Relaxed crystal structures

Sc6GeS4 (C2/m), relaxed in r2SCAN:
{"group": "C2/m", "cell": {"a": 6.37, "b": 11.18, "c": 6.372, "beta": 109.79}, "sites": [["Sc", "4i", 0.249, 0, 0.2509], ["Sc", "8j", 0.2532, 0.3273, 0.25], ["Ge", "2c", 0, 0, 0.5], ["S", "4g", 0, 0.1656, 0], ["S", "4h", 0, 0.334, 0.5]]}
